Relaxed structures: P42/mnm IrO2(100) on Fm-3m BaF2(110)

2 cells of IrO2(100) on 1 of BaF2(110), with [010] along [1-10]; the film is strained by −2.6% and −2.6% in the plane and +3.5% along its normal. The learned potential PET-MAD placed the film on the substrate, for up to three pairs of terminations. DFT then relaxed up to 6 Å on each side of the interface, with the rest of the substrate held and the rest of the film rigid, and the same atoms of each slab alone.

The interface (9 Ba, 18 F, 12 Ir and 24 O atoms), relaxed in r2SCAN+rVV10:
63
Lattice="4.3524 0 0 0 6.1552 0 0 0 48" pbc="T T F"
F 2.176 1.424 7.321
F 2.177 4.73 7.311
Ba 4.351 0 7.399
Ba 2.174 3.079 9.376
F 0 1.529 9.456
F 4.351 4.629 9.455
Ba 4.351 0.001 11.65
F 2.175 1.545 11.618
F 2.177 4.61 11.618
F 0 1.539 13.816
Ba 2.176 3.078 13.816
F 0 4.616 13.816
Ba 0 0 15.992
F 2.176 1.539 15.992
F 2.176 4.616 15.992
F 0 1.539 18.169
Ba 2.176 3.078 18.169
F 0 4.616 18.169
F 2.177 4.615 20.337
Ba 0.001 0.007 20.38
F 2.177 1.532 20.353
F 0.001 4.569 22.433
Ba 2.178 3.117 22.486
F 0.003 1.525 22.71
F 2.179 4.751 24.347
Ba 4.35 6.026 24.894
F 2.32 0.423 26.373
O 0.336 1.918 27.105
O 0.293 4.929 27.157
Ir 1.147 0.356 28.002
Ir 1.099 3.416 28.065
O 2.059 1.886 28.855
O 2.052 4.959 28.858
O 4.241 0.343 29.492
O 4.276 3.424 29.569
Ir 3.314 1.875 30.334
Ir 3.311 4.969 30.33
O 2.407 0.345 31.188
O 2.416 3.423 31.191
O 0.237 1.883 31.817
O 0.237 4.967 31.817
Ir 1.135 0.347 32.67
Ir 1.135 3.425 32.667
O 2.031 1.887 33.523
O 2.031 4.964 33.523
O 4.206 0.348 34.135
O 4.206 3.426 34.135
Ir 3.313 1.891 34.987
Ir 3.313 4.969 34.987
O 2.412 0.352 35.836
O 2.412 3.429 35.836
O 0.234 1.891 36.462
O 0.234 4.968 36.462
Ir 1.142 0.353 37.317
Ir 1.142 3.43 37.317
O 2.097 1.892 38.123
O 2.097 4.969 38.123
O 4.222 0.351 38.79
O 4.222 3.429 38.79
Ir 3.274 1.891 39.647
Ir 3.274 4.968 39.647
O 2.732 0.352 40.672
O 2.732 3.429 40.672

The strained slab of P42/mnm IrO2(100) alone (12 Ir and 24 O atoms), relaxed in r2SCAN+rVV10:
36
Lattice="4.3524 0 0 0 6.1552 0 0 0 26.88" pbc="T T F"
O 0.403 1.913 6.702
O 0.403 4.991 6.701
Ir 1.108 0.374 7.619
Ir 1.109 3.452 7.62
O 2.103 1.913 8.424
O 2.103 4.991 8.425
O 4.331 0.374 9.207
O 4.331 3.451 9.207
Ir 3.313 1.913 9.941
Ir 3.314 4.99 9.941
O 2.396 0.373 10.788
O 2.396 3.451 10.788
O 0.227 1.914 11.447
O 0.227 4.992 11.448
Ir 1.139 0.375 12.281
Ir 1.139 3.452 12.281
O 2.035 1.914 13.135
O 2.035 4.991 13.135
O 4.21 0.376 13.747
O 4.21 3.453 13.747
Ir 3.317 1.919 14.599
Ir 3.317 4.996 14.599
O 2.416 0.379 15.448
O 2.416 3.457 15.448
O 0.237 1.918 16.074
O 0.237 4.996 16.074
Ir 1.146 0.38 16.929
Ir 1.146 3.457 16.929
O 2.101 1.919 17.735
O 2.101 4.996 17.735
O 4.226 0.378 18.402
O 4.226 3.456 18.402
Ir 3.278 1.918 19.259
Ir 3.278 4.995 19.259
O 2.736 0.379 20.284
O 2.736 3.457 20.284
